Relaxed surfaces of Ni4Pt7 (P-1)

Miller indices refer to the conventional cell with roughly a = 4.7 Å, b = 4.7 Å, c = 7.2 Å, alpha = 96.3°, beta = 90.3°, gamma = 99.0°. A slab's termination, or an adsorbate's site, needn't be the most stable one. Unless it was free, the lattice is the bulk crystal's, which may come from another functional.

A (01-3) slab (20 Ni and 35 Pt atoms, net moment 32.3 μB), relaxed in r2SCAN:
55
Lattice="4.627 0 0 2.3091 14.9738 0 0 0 23.0977" pbc="T T F"
Pt 3.127 2.709 7.125
Pt 0.746 4.134 7.145
Pt 3.085 5.478 7.108
Pt 3.054 8.185 7.135
Pt 5.455 12.27 7.144
Pt 5.379 14.971 7.115
Ni 0.779 1.412 7.189
Ni 5.386 6.795 7.193
Ni 5.4 9.522 7.182
Pt 3.052 10.849 7.151
Ni 3.091 13.563 7.201
Pt 2.275 1.404 9.319
Pt 4.711 8.194 9.3
Ni 2.325 9.531 9.333
Pt 4.614 10.883 9.328
Pt 4.587 0.019 9.387
Ni 4.605 2.732 9.378
Pt 2.254 4.1 9.372
Ni 4.618 5.456 9.355
Pt 2.327 6.769 9.367
Ni 2.297 12.277 9.364
Pt 4.615 13.595 9.362
Pt 3.891 4.104 11.525
Ni 1.565 5.425 11.521
Pt 3.931 6.777 11.517
Ni 1.571 8.169 11.471
Pt 3.885 9.485 11.545
Pt 6.173 10.889 11.549
Pt 1.479 0.027 11.581
Ni 3.845 1.379 11.577
Pt 1.519 2.7 11.573
Pt 3.834 12.293 11.553
Ni 6.148 13.609 11.627
Pt 3.083 0.035 13.731
Ni 0.792 1.348 13.742
Pt 3.156 2.704 13.726
Ni 0.805 4.072 13.72
Pt 5.451 6.785 13.711
Pt 3.105 8.183 13.735
Ni 5.422 9.501 13.734
Pt 3.135 5.4 13.779
Pt 3.105 10.894 13.77
Ni 5.394 12.247 13.765
Pt 3.008 13.584 13.798
Ni 0.025 0.009 15.905
Ni 4.631 5.392 15.909
Ni 4.628 8.215 15.896
Pt 4.668 10.929 15.946
Ni 2.32 12.256 15.915
Pt 2.326 1.326 15.99
Pt 4.664 2.67 15.953
Pt 2.283 4.095 15.973
Pt 2.341 6.806 15.983
Pt 2.264 9.508 15.953
Pt 4.666 13.593 15.963

A (112) slab (20 Ni and 35 Pt atoms, net moment 32.4 μB), relaxed in r2SCAN:
55
Lattice="7.1145 0 0 -0.5843 9.7303 0 0 0 23.1423" pbc="T T F"
Pt 5.591 0.279 7.094
Pt 6.094 2.916 7.142
Pt 4.056 4.68 7.129
Pt 1.096 1.172 7.152
Ni 3.612 2.037 7.193
Ni 1.534 3.856 7.22
Pt 6.597 5.631 7.179
Pt 2.049 6.456 7.183
Ni 4.576 7.369 7.214
Pt -0.058 8.252 7.189
Ni 2.543 9.141 7.212
Ni 0.109 0.025 9.324
Pt 2.654 0.91 9.333
Pt 0.6 2.708 9.342
Pt 4.15 8.865 9.333
Ni 5.201 1.787 9.357
Pt 3.128 3.572 9.407
Pt 5.669 4.412 9.403
Ni 1.062 5.352 9.403
Pt 3.577 6.199 9.424
Ni 6.154 7.108 9.37
Pt 1.524 7.975 9.381
Pt 4.205 0.637 11.523
Ni 3.135 7.699 11.506
Pt 5.709 8.587 11.498
Pt 6.738 1.499 11.571
Pt 2.156 2.361 11.619
Ni 4.68 3.288 11.588
Pt 0.067 4.142 11.644
Ni 2.642 5.03 11.636
Pt 5.143 5.937 11.559
Pt 0.633 6.792 11.583
Ni 1.096 9.441 11.554
Pt 2.2 6.529 13.719
Ni 4.715 7.377 13.739
Pt 0.108 8.317 13.739
Pt 2.648 9.157 13.735
Pt 5.761 0.291 13.801
Ni 1.159 1.212 13.785
Pt 3.706 2.088 13.809
Ni 6.251 2.974 13.818
Pt 1.627 3.864 13.81
Pt 4.252 4.754 13.761
Ni 6.737 5.621 13.773
Ni 2.749 0.961 15.949
Ni 3.233 3.588 15.931
Ni 1.2 5.36 15.928
Ni 4.243 8.873 15.922
Pt 0.267 0.083 16
Pt 5.264 1.826 15.991
Pt 0.77 2.719 16.048
Pt 5.834 4.477 15.954
Pt 3.727 6.273 15.959
Pt 6.294 7.098 15.963
Pt 1.721 8.049 16.013

A (1-20) slab (20 Ni and 35 Pt atoms, net moment 33 μB), relaxed in r2SCAN:
55
Lattice="7.1628 0 0 0.517 9.6643 0 0 0 23.1722" pbc="T T F"
Pt 0.504 1.355 7.119
Pt 7.2 4.038 7.137
Pt 4.111 7.53 7.145
Pt 3.07 0.468 7.234
Pt 5.107 2.246 7.176
Ni 2.553 3.152 7.226
Ni 4.621 4.92 7.232
Pt 2.088 5.732 7.167
Pt 6.659 6.676 7.163
Ni 1.583 8.42 7.226
Ni 6.133 9.322 7.182
Pt 4.096 3.517 9.336
Pt 7.159 0.005 9.353
Ni 4.616 0.899 9.36
Pt 2.064 1.725 9.408
Pt 6.665 2.693 9.397
Ni 1.564 4.401 9.398
Ni 6.143 5.287 9.377
Pt 1.037 6.993 9.363
Pt 5.617 7.904 9.368
Ni 3.079 8.772 9.401
Pt 3.588 6.109 9.46
Pt 4.595 9.148 11.508
Ni 1.538 0.309 11.62
Ni 6.116 1.226 11.552
Pt 1.024 2.923 11.583
Pt 5.601 3.851 11.58
Ni 3.068 4.704 11.578
Pt 0.504 5.6 11.586
Ni 5.103 6.495 11.594
Pt 2.57 7.348 11.593
Pt 7.147 8.277 11.589
Pt 3.576 2.052 11.664
Pt 4.583 5.09 13.712
Ni 3.038 0.636 13.813
Pt 0.495 1.53 13.819
Ni 5.092 2.427 13.771
Pt 2.554 3.295 13.804
Pt 7.134 4.206 13.809
Ni 2.027 5.912 13.795
Ni 6.607 6.798 13.775
Pt 4.075 7.682 13.836
Pt 1.505 8.506 13.775
Pt 6.106 9.474 13.764
Pt 4.584 1.067 15.938
Ni 6.588 2.779 15.947
Ni 3.549 6.279 15.94
Ni 5.617 8.047 15.946
Ni 2.038 1.877 15.99
Pt 4.059 3.669 16.027
Pt 1.512 4.523 16.009
Pt 6.082 5.467 16.006
Pt 0.97 7.161 16.035
Pt 3.064 8.954 15.996
Pt 7.149 0.18 16.053

A (20-1) slab (20 Ni and 35 Pt atoms, net moment 33.4 μB), relaxed in r2SCAN:
55
Lattice="4.7061 0 0 -2.2435 14.8734 0 0 0 23.0538" pbc="T T F"
Pt 2.403 3.96 7.135
Pt -2.227 14.834 7.119
Ni 2.389 1.316 7.196
Ni 0.033 2.679 7.199
Pt 0.018 5.382 7.164
Pt 2.379 6.71 7.162
Pt 0.091 8.134 7.165
Pt 2.39 9.56 7.197
Pt 0.02 10.874 7.201
Ni 2.436 12.166 7.227
Ni 0.13 13.524 7.202
Ni 3.191 5.378 9.301
Ni 0.852 6.721 9.301
Pt 3.218 8.11 9.318
Ni 0.852 9.475 9.337
Pt 0.887 14.847 9.33
Pt 0.826 1.345 9.367
Pt 3.158 2.72 9.398
Pt 0.784 4.048 9.405
Ni -1.486 10.82 9.351
Pt 0.919 12.142 9.354
Pt -1.46 13.489 9.376
Pt 3.956 1.314 11.527
Ni 1.583 2.682 11.522
Ni 3.991 4.041 11.526
Pt 1.699 5.372 11.484
Pt -0.697 6.7 11.476
Pt 1.63 8.063 11.498
Ni 1.678 13.459 11.528
Ni -0.621 14.819 11.532
Pt -0.668 9.437 11.556
Pt 1.66 10.801 11.578
Pt -0.736 12.129 11.57
Pt 0.179 13.453 13.649
Pt 2.38 1.283 13.687
Pt 0.076 2.653 13.724
Pt 2.422 4.011 13.678
Pt 0.044 5.359 13.7
Ni 2.448 6.681 13.703
Ni 0.11 8.026 13.717
Pt 2.451 9.391 13.736
Pt -2.195 14.781 13.655
Ni 0.11 10.78 13.753
Ni 2.478 12.123 13.753
Ni 3.233 5.334 15.827
Ni 0.817 1.311 15.858
Pt 3.189 2.667 15.935
Ni 0.833 3.977 15.852
Pt 0.942 6.626 15.852
Pt 3.279 7.94 15.857
Pt 0.872 9.366 15.889
Pt -1.417 10.791 15.892
Pt 0.945 12.118 15.89
Pt -1.44 13.541 15.918
Ni 0.93 14.821 15.855

A (10-1) slab (12 Ni and 21 Pt atoms, net moment 19.4 μB), relaxed in r2SCAN with the first 11 atoms held:
33
Lattice="4.7061 0 0 -1.4968 8.3836 0 0 0 25.5091" pbc="T T F"
Ni 1.601 3.733 10.989
Pt 3.956 2.409 11.339
Ni 1.605 1.084 11.69
Ni 2.432 8.173 12.037
Pt 0.035 6.903 12.436
Pt 2.421 5.595 12.741
Pt 0.086 4.292 13.129
Pt 2.37 2.934 13.429
Pt 0.035 1.63 13.816
Pt 2.421 0.323 14.122
Ni 3.233 7.436 14.52
Ni 2.278 0.92 7.331
Pt 3.158 8.148 7.494
Ni 0.841 6.96 7.887
Ni 3.144 5.724 8.233
Pt 0.729 4.524 8.535
Pt 3.106 3.243 8.821
Pt 0.778 1.927 9.137
Pt 3.122 0.575 9.597
Pt -0.713 7.643 9.983
Pt 1.661 6.302 10.278
Ni -0.732 5.021 10.637
Ni 0.858 6.164 14.862
Pt 3.182 4.839 15.205
Ni 0.843 3.505 15.551
Ni 3.191 2.184 15.868
Pt 0.83 0.852 16.31
Pt 1.69 7.965 16.684
Pt -0.662 6.677 16.978
Pt 1.637 5.38 17.325
Pt -0.68 4.058 17.641
Pt 1.687 2.783 17.875
Ni 3.951 1.605 18.076
